Relaxed point defects in Zn3MgS3Te (R3m)

Each is one defect in a periodic cell, named by the atoms that it adds and removes. Nearby atoms may have rearranged, and its site needn't be the most stable one. Unless it was free, the lattice is the bulk crystal's, which may come from another functional.

Mg in place of one Te atom (Mg8S21Te6Zn21, charge -2), loosely relaxed in r2SCAN:
56
Lattice="-9.9806 3.4574 0 -1.9961 10.3722 0 -1.9961 -1.1525 -13.0771" pbc="T T T"
Zn -2.618 -0.844 -12.883
Zn -6.654 6.249 -12.87
Zn -6.931 8.686 -12.945
S -7.958 2.275 -10.761
S -3.995 2.319 -10.762
S -9.957 5.78 -10.801
S -11.966 9.24 -10.832
S -7.922 9.196 -10.722
S -5.994 5.706 -10.609
S -3.915 9.276 -10.599
Zn -3.983 -0.003 -10.055
Zn -9.913 3.495 -10.065
Zn -7.97 6.932 -10.05
Zn -3.982 6.922 -10.094
Zn -11.96 6.952 -10.143
Zn -9.928 10.323 -10.13
Zn -5.972 3.425 -10.018
S -2 3.493 -7.784
S -9.945 10.352 -7.775
S -5.991 3.434 -7.66
S -9.96 3.488 -7.714
S -8.029 6.903 -7.704
S -3.991 6.913 -7.728
S -6.005 10.393 -7.702
Zn -1.999 1.194 -7.081
Zn -6.01 8.06 -7.079
Zn -11.924 11.506 -7.097
Zn -5.993 1.135 -6.965
Zn -7.982 4.613 -6.997
Zn -3.987 4.615 -7.018
Zn -9.998 8.085 -7.015
S -2.044 1.224 -4.769
S -6.061 8.075 -4.76
S -11.974 11.534 -4.804
S -8.013 4.633 -4.661
S -4.015 4.611 -4.668
S -10.045 8.102 -4.677
S -8.035 11.533 -4.624
Mg -4.049 9.268 -3.972
Mg -10.036 5.779 -3.884
Mg -6.003 5.805 -3.874
Mg -8.059 2.324 -3.819
Mg -4.021 2.301 -3.794
Mg -2.052 5.832 -3.828
Mg -8.029 9.206 -3.811
Mg -3.167 8.761 -1.457
Te -6 5.558 -1.106
Te -10.062 5.985 -1.125
Te -7.791 9.289 -1.07
Te -3.915 1.945 -1.009
Te -2.253 6.001 -1.01
Te -10.241 12.798 -1.014
Zn -9.942 10.337 -0.166
Zn -7.945 6.937 -0.094
Zn -5.949 3.21 -0.035
Zn -2.191 3.579 -0.047

Mg in place of one Te atom (Mg8S21Te6Zn21, charge -4), relaxed in r2SCAN:
56
Lattice="-9.9806 3.4574 0 -1.9961 10.3722 0 -1.9961 -1.1525 -13.0771" pbc="T T T"
Zn -7.625 8.439 -13.031
Zn -5.899 6.796 -12.796
Zn -4.18 8.337 -11.87
S -1.977 0.053 -11.022
S -11.841 9.068 -10.858
S -8.064 2.23 -10.814
S -4.142 2.517 -10.824
S -9.814 5.891 -10.83
S -7.918 9.296 -10.702
S -6.092 5.66 -10.629
Zn -11.929 6.835 -10.221
Zn -4.038 0.216 -10.085
Zn -6.158 3.446 -10.082
Zn -9.91 3.597 -10.076
Zn -3.95 6.823 -10.13
Zn -7.899 7.012 -10.095
Zn -9.97 10.303 -10.15
S -2.014 3.443 -7.825
S -9.992 10.349 -7.778
S -9.97 3.449 -7.736
S -6.029 3.404 -7.69
S -3.997 6.818 -7.705
S -8.011 6.921 -7.703
S -6.015 10.356 -7.729
Zn -2.018 1.157 -7.13
Zn -5.959 8.021 -7.056
Zn -10.02 8.059 -7.083
Zn -11.996 11.471 -7.1
Zn -6.009 1.112 -7.007
Zn -7.992 4.613 -7.031
Zn -4 4.553 -7
S -2.074 1.182 -4.825
S -12.001 11.513 -4.78
S -8.037 4.62 -4.688
S -10.064 8.105 -4.739
S -5.985 8.052 -4.702
S -8.037 11.512 -4.657
S -4.026 4.546 -4.62
Mg -10.083 5.78 -3.954
Mg -8.013 9.175 -3.916
Mg -4.016 2.238 -3.775
Mg -8.068 2.301 -3.842
Mg -6.033 5.744 -3.816
Mg -2.062 5.81 -3.825
Mg -3.978 9.265 -3.734
Te -10.124 5.893 -1.226
Te -7.982 9.221 -1.181
Mg -3.072 10.099 -1.198
Te -5.812 5.777 -1.093
Te -10.114 12.822 -1.097
Te -3.912 1.921 -0.999
Te -2.292 6.099 -1.05
Zn -5.913 3.382 -0.123
Zn -2.162 3.658 -0.118
Zn -7.955 6.818 -0.115
Zn -10.008 10.417 -0.122

Mg in place of one Te atom (Mg8S21Te6Zn21, charge +1, atomic moments summing to 0.3 μB), loosely relaxed in r2SCAN:
56
Lattice="-9.9806 3.4574 0 -1.9961 10.3722 0 -1.9961 -1.1525 -13.0771" pbc="T T T"
Zn -4.154 2.317 -13.052
Zn -7.485 8.884 -13.06
Zn -7.867 2.373 -13.005
Zn -6.085 6.458 -12.929
Zn -4.716 8.994 -12.941
S -10.03 5.755 -10.764
S -12 9.246 -10.76
S -8.028 2.311 -10.716
S -4.048 2.343 -10.744
S -6.022 5.82 -10.69
S -7.987 9.208 -10.743
S -4.077 9.226 -10.708
Zn -10.034 3.474 -10.057
Zn -6.03 3.488 -10.058
Zn -12 6.945 -10.078
Zn -9.982 10.345 -10.07
Zn -4.053 0.024 -10.008
Zn -8.042 6.926 -10.039
Zn -4.014 6.935 -10.005
S -10.004 3.473 -7.701
S -6.016 3.486 -7.71
S -2.027 3.509 -7.737
S -8.041 6.911 -7.71
S -4.006 6.932 -7.665
S -9.981 10.38 -7.715
S -6.025 10.401 -7.683
Zn -2.019 1.217 -7.084
Zn -6.053 8.067 -7.081
Zn -11.955 11.526 -7.081
Zn -6.004 1.187 -7.006
Zn -7.999 4.621 -7
Zn -4.016 4.628 -7.007
Zn -10.001 8.074 -7.009
S -2.016 1.27 -4.743
S -9.983 8.068 -4.653
S -6.081 8.05 -4.732
S -7.987 11.529 -4.653
S -7.991 4.642 -4.636
S -4.016 4.63 -4.647
S -11.969 11.537 -4.628
Mg -4.122 9.305 -4.272
Mg -4.015 2.335 -3.862
Mg -7.927 2.354 -3.878
Mg -1.998 5.711 -3.881
Mg -9.992 5.768 -3.838
Mg -5.991 5.793 -3.837
Mg -8.007 9.236 -3.843
Mg -2.615 8.464 -2.017
Te -4.03 2.063 -1.054
Te -10.161 5.634 -1.016
Te -5.802 5.883 -1.02
Te -2.044 5.903 -1.005
Te -7.792 9.168 -1.039
Te -10.105 12.806 -1.005
Zn -8.048 6.772 -0.011
Zn -9.819 10.402 -0.004

Mg in place of one Te atom (Mg8S21Te6Zn21, charge +3, atomic moments summing to 0.4 μB), loosely relaxed in r2SCAN:
56
Lattice="-9.9806 3.4574 0 -1.9961 10.3722 0 -1.9961 -1.1525 -13.0771" pbc="T T T"
Zn -8.128 2.309 -12.987
Zn -4.075 2.395 -12.993
Zn -9.917 5.682 -12.973
Zn -11.845 9.195 -12.993
Zn -5.932 5.585 -12.89
Zn -7.889 9.139 -12.92
Zn -4.072 9.178 -12.94
S -8.008 2.279 -10.697
S -4.021 2.298 -10.691
S -10.008 5.708 -10.69
S -5.981 5.768 -10.655
S -11.962 9.196 -10.701
S -7.932 9.172 -10.663
S -4.028 9.186 -10.673
Zn -9.965 10.336 -10.063
Zn -3.98 0.005 -9.986
Zn -9.998 3.418 -10
Zn -6.004 3.43 -9.992
Zn -11.987 6.895 -10.037
Zn -8.016 6.861 -10.028
Zn -3.959 6.892 -9.989
S -6.002 3.436 -7.669
S -2.008 3.471 -7.681
S -8.06 6.833 -7.707
S -9.9 10.321 -7.733
S -10.028 3.4 -7.624
S -3.998 6.934 -7.638
S -5.946 10.333 -7.618
Zn -1.987 1.229 -7.189
Zn -5.967 1.149 -6.99
Zn -7.985 4.556 -6.98
Zn -4.031 4.609 -7.006
Zn -6.138 7.937 -7.035
Zn -9.976 8.053 -6.996
Zn -11.826 11.384 -7.029
Mg -3.989 9.156 -5.336
S -3.984 4.597 -4.672
S -9.992 8.084 -4.657
S -6.002 8.059 -4.684
S -11.963 11.511 -4.687
S -8.014 11.517 -4.657
S -7.967 4.617 -4.646
S -1.994 1.05 -4.427
Mg -8 2.32 -3.9
Mg -4.062 2.321 -3.926
Mg -9.921 5.806 -3.919
Mg -5.956 5.765 -3.911
Mg -2.017 5.765 -3.896
Mg -7.984 9.222 -3.903
Mg -4.003 10.733 -1.997
Te -4.027 2.228 -1.051
Te -10.059 5.757 -1.052
Te -5.91 5.768 -1.074
Te -1.944 5.858 -1.069
Te -7.843 9.146 -1.056
Te -10.116 12.654 -1.067

Mg in place of one Te atom (Mg8S21Te6Zn21, charge -1, atomic moments summing to 0.5 μB), loosely relaxed in r2SCAN:
56
Lattice="-9.9806 3.4574 0 -1.9961 10.3722 0 -1.9961 -1.1525 -13.0771" pbc="T T T"
Zn -7.933 2.129 -13.062
Zn -4.512 9.416 -12.925
Zn -6.446 6.228 -12.788
S -9.981 5.776 -10.774
S -11.97 9.244 -10.817
S -7.933 9.176 -10.766
S -7.985 2.275 -10.733
S -4.027 2.325 -10.75
S -6.008 5.719 -10.566
S -3.992 9.259 -10.645
Zn -9.961 3.486 -10.074
Zn -3.982 6.918 -10.068
Zn -11.984 6.951 -10.132
Zn -9.921 10.315 -10.128
Zn -4.037 -0.003 -10.027
Zn -6.001 3.416 -9.993
Zn -8.002 6.938 -10.006
S -2.008 3.501 -7.779
S -9.939 10.355 -7.779
S -9.985 3.48 -7.732
S -8.043 6.905 -7.681
S -3.993 6.92 -7.721
S -6.012 10.39 -7.696
S -6.007 3.441 -7.648
Zn -2.007 1.205 -7.095
Zn -6.02 8.055 -7.081
Zn -11.919 11.504 -7.119
Zn -5.997 1.141 -6.961
Zn -8.006 4.609 -6.997
Zn -3.995 4.618 -7.021
Zn -10.005 8.092 -7.01
S -2.042 1.247 -4.781
S -6.064 8.07 -4.765
S -11.968 11.534 -4.82
S -8.014 4.642 -4.651
S -4.017 4.621 -4.666
S -10.035 8.105 -4.662
S -8.031 11.538 -4.618
Mg -4.05 9.284 -4.08
Mg -8.056 2.33 -3.853
Mg -10.037 5.781 -3.879
Mg -5.998 5.809 -3.866
Mg -2.048 5.83 -3.856
Mg -4.019 2.312 -3.815
Mg -8.013 9.216 -3.829
Mg -3.153 8.715 -1.587
Te -5.92 5.647 -1.061
Te -10.097 5.934 -1.082
Te -7.742 9.243 -1.057
Te -3.93 1.978 -1.015
Te -2.161 6.017 -1.014
Te -10.2 12.8 -1.029
Zn -9.864 10.375 -0.11
Zn -2.209 3.598 -0.013
Zn -7.962 6.887 -0.049
Zn -5.079 9.821 0

Mg in place of one Te atom (Mg8S21Te6Zn21, charge -3, atomic moments summing to 0.5 μB), relaxed in r2SCAN:
56
Lattice="-9.9806 3.4574 0 -1.9961 10.3722 0 -1.9961 -1.1525 -13.0771" pbc="T T T"
Zn -7.53 8.571 -13.069
Zn -5.924 6.732 -12.846
Zn -4.167 8.275 -11.874
S -1.992 -0.043 -10.988
S -8.07 2.211 -10.785
S -4.137 2.496 -10.813
S -9.856 5.882 -10.822
S -11.855 9.064 -10.847
S -6.165 5.609 -10.659
S -7.919 9.26 -10.725
Zn -4.028 6.661 -10.209
Zn -11.946 6.836 -10.194
Zn -4.058 0.202 -10.074
Zn -6.156 3.404 -10.062
Zn -9.908 3.6 -10.07
Zn -7.937 6.989 -10.062
Zn -9.963 10.28 -10.142
S -2.026 3.464 -7.808
S -4.009 6.856 -7.788
S -9.987 10.352 -7.779
S -6.029 3.415 -7.68
S -9.974 3.461 -7.734
S -8.019 6.914 -7.692
S -6.031 10.372 -7.724
Zn -2.024 1.169 -7.123
Zn -5.973 8.035 -7.057
Zn -10.02 8.067 -7.068
Zn -11.998 11.479 -7.12
Zn -6.016 1.121 -6.991
Zn -7.998 4.607 -7.003
Zn -4.01 4.593 -7.016
S -2.066 1.194 -4.823
S -12.008 11.506 -4.804
S -8.029 4.623 -4.661
S -4.024 4.576 -4.65
S -10.042 8.113 -4.726
S -5.974 8.058 -4.709
S -8.049 11.523 -4.642
Mg -10.076 5.788 -3.945
Mg -7.991 9.187 -3.9
Mg -8.096 2.301 -3.836
Mg -4.015 2.259 -3.815
Mg -6.021 5.761 -3.81
Mg -2.051 5.81 -3.843
Mg -3.967 9.27 -3.775
Mg -3.033 10.116 -1.265
Te -10.122 5.908 -1.205
Te -5.783 5.811 -1.061
Te -2.236 6.103 -1.057
Te -7.9 9.232 -1.143
Te -10.119 12.83 -1.06
Te -3.931 1.975 -1.025
Zn -5.922 3.416 -0.075
Zn -2.165 3.669 -0.104
Zn -7.957 6.821 -0.106
Zn -9.954 10.41 -0.116

Zn in place of one S atom (Mg7S20Te7Zn22, charge +2), loosely relaxed in r2SCAN:
56
Lattice="-9.9806 3.4574 0 -1.9961 10.3722 0 -1.9961 -1.1525 -13.0771" pbc="T T T"
Zn -7.947 2.325 -13.073
Zn -4.032 2.322 -13.07
Zn -5.971 5.715 -13.062
Zn -9.905 5.774 -13.053
Zn -11.989 9.149 -13.065
Zn -8.028 9.277 -13.057
Zn -4.003 9.222 -10.918
S -7.952 2.267 -10.754
S -3.998 2.347 -10.751
S -6.025 5.722 -10.743
S -9.941 5.823 -10.737
S -11.956 9.162 -10.749
S -8.04 9.239 -10.741
Zn -5.997 3.437 -10.033
Zn -11.951 6.879 -9.998
Zn -7.957 6.967 -9.997
Zn -10.031 10.356 -9.999
Zn -4.417 0.252 -9.921
Zn -9.534 3.714 -9.923
Zn -3.996 6.408 -9.922
S -9.992 3.459 -7.721
S -5.993 3.46 -7.713
S -1.991 3.46 -7.697
S -7.987 6.911 -7.696
S -3.994 6.928 -7.717
S -9.982 10.377 -7.698
S -5.981 10.368 -7.716
Zn -6.005 1.17 -6.999
Zn -1.992 1.183 -7.013
Zn -7.964 4.614 -6.984
Zn -3.993 4.591 -7.005
Zn -9.975 8.071 -7.009
Zn -6.008 8.056 -7.014
Zn -11.95 11.517 -7.014
S -1.986 1.148 -4.688
S -7.992 4.604 -4.668
S -3.994 4.612 -4.696
S -9.98 8.072 -4.69
S -5.985 8.065 -4.696
S -11.98 11.536 -4.691
S -7.975 11.517 -4.691
Mg -7.972 2.292 -3.912
Mg -3.983 2.305 -3.927
Mg -9.983 5.777 -3.907
Mg -5.989 5.763 -3.917
Mg -1.996 5.769 -3.929
Mg -7.981 9.213 -3.909
Mg -3.999 9.218 -3.906
Te -3.978 2.309 -1.121
Te -5.984 5.747 -1.108
Te -2.005 5.762 -1.118
Te -9.968 5.86 -1.073
Te -7.977 9.214 -1.096
Te -4.08 9.192 -1.061
Te -9.905 12.618 -1.081
Zn -9.965 3.464 -0.526

Zn in place of one S atom (Mg7S20Te7Zn22, charge -2), relaxed in r2SCAN:
56
Lattice="-9.9806 3.4574 0 -1.9961 10.3722 0 -1.9961 -1.1525 -13.0771" pbc="T T T"
Zn -11.917 9.221 -13.057
Zn -13.964 12.659 -13.075
Zn -7.983 2.319 -13.05
Zn -10.013 5.756 -12.965
Zn -6.042 5.794 -13.042
Zn -8.009 9.248 -12.925
S -3.9 2.249 -10.786
S -5.681 5.569 -10.758
S -3.985 9.145 -10.767
S -7.989 2.324 -10.739
S -10.01 5.713 -10.7
S -11.825 9.205 -10.749
S -7.95 9.271 -10.665
Zn -3.996 -0.023 -10.072
Zn -5.884 3.286 -10.061
Zn -10.044 3.481 -10.068
Zn -3.788 6.864 -10.06
Zn -11.9 6.873 -10.034
Zn -9.856 10.402 -10.008
Zn -6.871 6.191 -8.935
S -5.959 3.321 -7.722
S -10.125 3.399 -7.725
S -2.101 3.522 -7.683
S -3.875 6.87 -7.717
S -10.028 10.482 -7.655
S -5.91 10.453 -7.732
Zn -8.112 4.622 -7.385
Zn -8.244 7.123 -7.357
Zn -5.989 8.096 -7.367
Zn -5.943 1.072 -7.02
Zn -2.004 1.245 -7.03
Zn -4.07 4.584 -7.032
Zn -11.989 11.552 -6.994
Zn -10.176 8.211 -6.837
S -8.053 4.661 -4.83
S -6.059 8.092 -4.785
S -2.06 1.203 -4.667
S -4.104 4.654 -4.659
S -8.03 11.536 -4.659
S -12.066 11.607 -4.632
S -10.195 8.194 -4.451
Mg -10.017 5.82 -3.971
Mg -8.03 2.388 -3.948
Mg -4.055 2.351 -3.885
Mg -6.115 5.82 -3.935
Mg -8.051 9.212 -3.924
Mg -4.124 9.262 -3.898
Mg -2.191 5.878 -3.772
Te -4.005 2.304 -1.091
Te -9.961 5.735 -1.147
Te -6.023 5.773 -1.095
Te -7.95 9.202 -1.088
Te -4.041 9.253 -1.069
Te -9.972 12.678 -1.127
Te -2.024 5.789 -1.004
Zn -1.965 3.424 -0.015

Zn in place of one S atom (Mg7S20Te7Zn22, charge -4), loosely relaxed in r2SCAN:
56
Lattice="-9.9806 3.4574 0 -1.9961 10.3722 0 -1.9961 -1.1525 -13.0771" pbc="T T T"
Zn -7.965 2.416 -13.059
Zn -11.957 2.416 -12.983
Zn -9.992 5.752 -13.048
Zn -11.88 9.127 -12.986
Zn -8.101 9.219 -12.991
Zn -6.097 5.739 -12.93
S -3.987 2.298 -10.768
S -7.998 2.344 -10.717
S -10.012 5.736 -10.712
S -11.934 9.199 -10.666
S -3.998 9.193 -10.665
S -8.007 9.284 -10.691
S -5.974 5.749 -10.629
Zn -4.032 0.001 -10.058
Zn -5.96 3.463 -10.051
Zn -10.014 3.492 -10.008
Zn -11.952 6.868 -10.018
Zn -3.973 6.865 -10.003
Zn -9.932 10.413 -9.999
Zn -7.983 6.772 -9.318
S -10.056 3.404 -7.673
S -5.969 3.367 -7.715
S -2.076 3.478 -7.693
S -3.886 6.888 -7.666
S -5.935 10.41 -7.721
S -10.011 10.486 -7.663
Zn -5.943 1.137 -7.027
Zn -2.028 1.172 -7.024
Zn -7.971 4.58 -6.972
Zn -4.018 4.578 -7.03
Zn -7.981 6.927 -6.971
Zn -5.913 8.049 -6.959
Zn -9.994 8.121 -6.966
Zn -11.975 11.547 -6.942
Mg -6.309 5.927 -4.882
Mg -9.687 5.955 -4.929
Mg -7.966 8.872 -4.927
S -1.903 1.316 -4.688
S -4.188 4.63 -4.696
S -7.901 11.357 -4.692
S -11.986 11.532 -4.579
S -8.005 4.268 -4.416
S -5.685 8.234 -4.432
S -10.255 8.253 -4.4
Mg -4 2.315 -3.92
Mg -2.296 5.823 -3.718
Mg -3.796 9.464 -3.688
Mg -9.882 12.384 -3.706
Te -9.946 5.744 -1.207
Te -5.999 5.799 -1.164
Te -7.984 9.192 -1.157
Te -4.007 2.309 -1.102
Te -2.051 5.793 -0.936
Te -3.987 9.263 -0.903
Te -9.978 12.627 -0.919
Zn -1.909 3.387 -0.037

Zn in place of one S atom (Mg7S20Te7Zn22, charge +1, atomic moments summing to 0.5 μB), loosely relaxed in r2SCAN:
56
Lattice="-9.9806 3.4574 0 -1.9961 10.3722 0 -1.9961 -1.1525 -13.0771" pbc="T T T"
Zn -7.941 2.329 -13.05
Zn -4.023 2.33 -13.055
Zn -8.011 9.282 -13.053
Zn -5.988 5.727 -13.048
Zn -9.911 5.803 -13.043
Zn -11.979 9.167 -13.026
Zn -3.705 9.044 -10.848
S -7.961 2.276 -10.744
S -3.993 2.339 -10.737
S -6.074 5.67 -10.743
S -9.927 5.875 -10.74
S -11.993 9.18 -10.726
S -8.05 9.241 -10.737
Zn -9.831 3.624 -10.1
Zn -4.097 6.712 -10.066
Zn -6.022 3.424 -10.021
Zn -11.935 6.911 -10.012
Zn -7.951 6.941 -10.004
Zn -10.06 10.371 -10.028
Zn -4.451 0.26 -9.896
S -9.972 3.454 -7.755
S -5.98 3.44 -7.693
S -1.983 3.444 -7.693
S -7.984 6.906 -7.687
S -3.995 6.898 -7.73
S -9.986 10.372 -7.702
S -5.968 10.355 -7.701
Zn -6.002 1.149 -6.997
Zn -1.947 1.153 -7.02
Zn -7.977 4.59 -7.018
Zn -3.981 4.599 -7.021
Zn -5.977 8.022 -7.021
Zn -9.974 8.07 -7.01
Zn -11.979 11.524 -7.029
S -1.979 1.135 -4.68
S -7.986 4.598 -4.68
S -3.987 4.605 -4.69
S -9.979 8.074 -4.679
S -5.978 8.06 -4.686
S -11.981 11.533 -4.686
S -7.972 11.512 -4.679
Mg -7.974 2.292 -3.911
Mg -3.975 2.3 -3.921
Mg -9.975 5.772 -3.91
Mg -5.985 5.753 -3.912
Mg -1.996 5.768 -3.909
Mg -7.974 9.208 -3.899
Mg -3.994 9.211 -3.876
Te -3.974 2.321 -1.118
Te -5.993 5.754 -1.109
Te -2.001 5.783 -1.099
Te -9.963 5.872 -1.09
Te -7.974 9.24 -1.097
Te -9.898 12.622 -1.089
Te -4.051 9.203 -1.045
Zn -9.941 3.483 -0.452

Zn in place of one S atom (Mg7S20Te7Zn22, charge -1, atomic moments summing to 0.5 μB), relaxed in r2SCAN:
56
Lattice="-9.9806 3.4574 0 -1.9961 10.3722 0 -1.9961 -1.1525 -13.0771" pbc="T T T"
Zn -6.028 5.791 -13.069
Zn -11.917 9.217 -13.06
Zn -7.983 2.313 -13.049
Zn -10.007 5.761 -12.932
Zn -8.003 9.227 -12.918
S -3.899 2.232 -10.775
S -5.656 5.561 -10.781
S -3.974 9.145 -10.764
S -11.825 9.194 -10.752
S -7.985 2.318 -10.737
S -9.97 5.729 -10.662
S -7.945 9.229 -10.649
Zn -5.886 3.278 -10.106
Zn -10.032 3.486 -10.091
Zn -11.896 6.866 -10.053
Zn -3.768 6.871 -10.078
Zn -5.992 10.331 -10.09
Zn -9.858 10.39 -10.044
Zn -6.801 6.257 -8.983
S -5.977 3.353 -7.745
S -10.075 3.465 -7.733
S -2.131 3.511 -7.702
S -3.883 6.884 -7.72
S -5.952 10.411 -7.732
S -10.048 10.492 -7.683
Zn -8.31 7.122 -7.427
Zn -8.011 4.523 -7.234
Zn -5.889 8.091 -7.227
Zn -2.024 1.239 -7.021
Zn -4.069 4.594 -7.016
Zn -7.978 11.443 -7.016
Zn -11.976 11.597 -6.998
Zn -10.235 8.225 -6.866
S -8.064 4.677 -4.821
S -6.1 8.084 -4.81
S -2.076 1.202 -4.672
S -4.112 4.66 -4.665
S -12.084 11.613 -4.651
S -8.044 11.553 -4.671
S -10.198 8.193 -4.492
Mg -8.052 2.38 -3.93
Mg -4.065 2.356 -3.866
Mg -10.05 5.831 -3.941
Mg -6.11 5.814 -3.908
Mg -8.084 9.236 -3.906
Mg -4.137 9.265 -3.901
Mg -2.187 5.88 -3.781
Te -4 2.292 -1.072
Te -9.95 5.745 -1.133
Te -6.028 5.773 -1.086
Te -7.95 9.19 -1.084
Te -4.033 9.249 -1.081
Te -9.975 12.672 -1.127
Te -2.01 5.784 -1.019
Zn -1.962 3.424 -0.009
Zn -11.967 13.812 -0.004

Zn in place of one S atom (Mg7S20Te7Zn22, charge -3, atomic moments summing to 0.5 μB), loosely relaxed in r2SCAN:
56
Lattice="-9.9806 3.4574 0 -1.9961 10.3722 0 -1.9961 -1.1525 -13.0771" pbc="T T T"
Zn -3.959 2.26 -13.063
Zn -7.98 2.298 -13.037
Zn -5.974 5.741 -13.035
Zn -9.985 5.84 -13.029
Zn -11.844 9.153 -13.024
Zn -13.932 12.663 -12.983
Zn -8.087 9.185 -12.93
S -7.994 2.309 -10.72
S -3.953 2.269 -10.745
S -10.03 5.683 -10.733
S -5.892 5.668 -10.742
S -3.993 9.146 -10.677
S -11.911 9.199 -10.704
S -7.982 9.259 -10.654
Zn -5.929 3.406 -10.06
Zn -10.021 3.432 -10.004
Zn -3.943 6.835 -9.996
Zn -11.934 6.889 -10.002
Zn -6.015 10.343 -9.996
Zn -9.91 10.377 -9.956
Zn -7.882 6.476 -9.596
S -10.071 3.472 -7.678
S -6.014 3.47 -7.737
S -2.15 3.496 -7.676
S -3.839 6.891 -7.666
S -5.929 10.477 -7.673
S -10.013 10.53 -7.635
Zn -8.02 7.254 -7.409
Zn -8.068 4.847 -7.269
Zn -5.955 1.247 -7.071
Zn -2.013 1.23 -7.015
Zn -4.095 4.619 -7.007
Zn -5.854 7.989 -7.04
Zn -11.945 11.613 -6.964
Zn -10.143 7.988 -6.901
Mg -7.995 8.943 -5.268
S -8.003 4.582 -4.685
S -7.977 11.42 -4.721
S -1.987 1.219 -4.643
S -4.081 4.596 -4.641
S -11.996 11.596 -4.597
S -5.828 8.115 -4.504
S -10.169 8.161 -4.437
Mg -7.927 2.282 -3.893
Mg -4.043 2.266 -3.89
Mg -9.944 5.827 -3.918
Mg -6.069 5.806 -3.9
Mg -2.153 5.845 -3.795
Mg -3.952 9.337 -3.741
Te -7.955 9.206 -1.195
Te -3.993 2.274 -1.072
Te -9.941 5.722 -1.089
Te -6.001 5.751 -1.059
Te -9.973 12.639 -1.059
Te -1.97 5.76 -1.018
Te -3.997 9.253 -0.952

Zn in place of one Te atom (Mg7S21Te6Zn22, charge +2), loosely relaxed in r2SCAN:
56
Lattice="-9.9806 3.4574 0 -1.9961 10.3722 0 -1.9961 -1.1525 -13.0771" pbc="T T T"
Zn -8.019 2.259 -13.052
Zn -10.02 5.689 -13.052
Zn -4.099 2.418 -13.045
Zn -11.876 9.208 -13.014
Zn -11.813 2.467 -12.917
Zn -5.993 5.62 -12.923
Zn -8.023 9.253 -12.949
S -8.004 2.295 -10.751
S -4.023 2.332 -10.75
S -10.003 5.747 -10.749
S -5.997 5.78 -10.679
S -11.963 9.216 -10.732
S -7.962 9.213 -10.693
S -4.009 9.225 -10.68
Zn -11.984 6.908 -10.064
Zn -9.98 10.376 -10.057
Zn -3.999 0.048 -10.025
Zn -6.012 3.435 -10.034
Zn -9.956 3.471 -10.021
Zn -8.03 6.9 -10.048
Zn -3.962 6.902 -10.038
S -9.99 3.456 -7.694
S -5.997 3.464 -7.711
S -1.996 3.48 -7.736
S -8.021 6.898 -7.725
S -3.996 6.929 -7.705
S -9.954 10.364 -7.733
S -5.987 10.374 -7.698
Zn -1.995 1.21 -7.079
Zn -3.996 4.613 -7.051
Zn -6.039 8.04 -7.084
Zn -11.925 11.494 -7.088
Zn -5.983 1.163 -7.033
Zn -7.983 4.605 -7.024
Zn -9.986 8.071 -7.023
S -1.989 1.202 -4.708
S -7.976 4.621 -4.678
S -3.99 4.598 -4.703
S -6.026 8.049 -4.71
S -9.979 8.075 -4.674
S -11.941 11.501 -4.719
S -7.996 11.532 -4.688
Mg -3.991 9.224 -4.585
Mg -7.982 2.328 -3.939
Mg -4.012 2.3 -3.935
Mg -5.965 5.749 -3.932
Mg -2.009 5.743 -3.941
Mg -9.956 5.775 -3.927
Mg -7.994 9.243 -3.927
Te -3.987 2.234 -1.102
Te -10.116 5.783 -1.11
Te -5.953 5.766 -1.102
Te -1.982 5.898 -1.104
Te -7.875 9.178 -1.095
Te -10.076 12.66 -1.104
Zn -3.92 9.212 -0.699

Zn in place of one Te atom (Mg7S21Te6Zn22, charge +4), relaxed in r2SCAN:
56
Lattice="-9.9806 3.4574 0 -1.9961 10.3722 0 -1.9961 -1.1525 -13.0771" pbc="T T T"
Zn -4.035 2.437 -12.98
Zn -11.888 9.156 -12.991
Zn -8.25 2.408 -12.931
Zn -9.759 5.803 -12.883
Zn -11.653 2.428 -12.792
Zn -5.934 5.412 -12.849
Zn -8.31 9.356 -12.845
S -7.992 2.272 -10.69
S -4.003 2.298 -10.708
S -10.001 5.703 -10.656
S -5.985 5.76 -10.658
S -11.956 9.182 -10.715
S -7.961 9.182 -10.663
S -4.013 9.193 -10.613
Zn -4.006 0.02 -10.001
Zn -5.984 3.432 -9.997
Zn -11.987 6.907 -10.014
Zn -8.006 6.862 -10.001
Zn -3.948 6.858 -10.008
Zn -9.996 10.335 -10.003
Zn -9.951 3.405 -9.941
S -6.002 3.418 -7.693
S -1.998 3.424 -7.678
S -8.004 6.854 -7.699
S -3.987 6.872 -7.691
S -9.954 10.306 -7.706
S -5.987 10.33 -7.659
S -9.991 3.404 -7.619
Zn -1.995 1.136 -7.357
Zn -6.024 7.968 -7.08
Zn -11.92 11.404 -7.061
Zn -6.004 1.129 -7.039
Zn -7.961 4.576 -7.014
Zn -4.018 4.574 -7.048
Zn -9.958 8.02 -7.019
S -7.934 4.551 -4.673
S -3.983 4.579 -4.703
S -9.99 8.03 -4.674
S -6.049 7.995 -4.717
S -11.922 11.435 -4.703
S -8.043 11.462 -4.695
Mg -3.989 9.088 -4.645
S -1.999 1.104 -4.423
Mg -4.141 2.311 -4.041
Mg -5.957 5.714 -3.956
Mg -9.841 5.765 -3.996
Mg -8.002 9.183 -3.97
Mg -7.997 2.276 -3.933
Mg -2.004 5.694 -3.936
Zn -2.041 1.222 -2.131
Te -4.078 2.326 -1.083
Te -5.928 5.769 -1.115
Te -1.957 5.844 -1.126
Te -7.91 9.133 -1.13
Te -10.058 12.602 -1.103
Te -9.983 5.766 -1.038
